Relaxed structures from a DFT study of WCl5 (C2/m)

They can include metastable forms and reference structures, such as a clean host or a free molecule. Learned potentials proposed many of the starting structures, and made any amorphous part.

A crystal (WCl5), relaxed in rev-vdW-DF2:
{"group": "C2/m", "cell": {"a": 17.339, "b": 17.318, "c": 6.096, "beta": 96.98}, "sites": [["Cl", "4i", 0.09, 0, 0.852], ["Cl", "4i", 0.0914, 0.5, 0.388], ["Cl", "4i", 0.2363, 0.5, 0.7424], ["Cl", "8j", 0.0769, 0.185, 0.8709], ["Cl", "8j", 0.0771, 0.0899, 0.3322], ["Cl", "8j", 0.0847, 0.3023, 0.369], ["Cl", "8j", 0.0849, 0.3979, 0.8374], ["Cl", "8j", 0.2423, 0.3986, 0.2908], ["Cl", "8j", 0.2467, 0.3056, 0.7648], ["W", "4g", 0, 0.0883, 0], ["W", "8j", 0.1643, 0.3863, 0.5653]]}

A crystal (WCl5, net moment 4 μB), relaxed in rev-vdW-DF2:
{"group": "C2/m", "cell": {"a": 17.376, "b": 17.339, "c": 6.108, "beta": 96.84}, "sites": [["Cl", "4i", 0.0893, 0.5, 0.3832], ["Cl", "4i", 0.0894, 0, 0.8526], ["Cl", "4i", 0.2391, 0.5, 0.7485], ["Cl", "8j", 0.0766, 0.1854, 0.871], ["Cl", "8j", 0.0768, 0.0896, 0.3305], ["Cl", "8j", 0.0856, 0.4006, 0.8378], ["Cl", "8j", 0.0863, 0.3021, 0.3721], ["Cl", "8j", 0.2427, 0.4013, 0.2935], ["Cl", "8j", 0.2452, 0.3049, 0.7616], ["W", "4g", 0, 0.0895, 0], ["W", "8j", 0.1643, 0.3883, 0.5659]]}
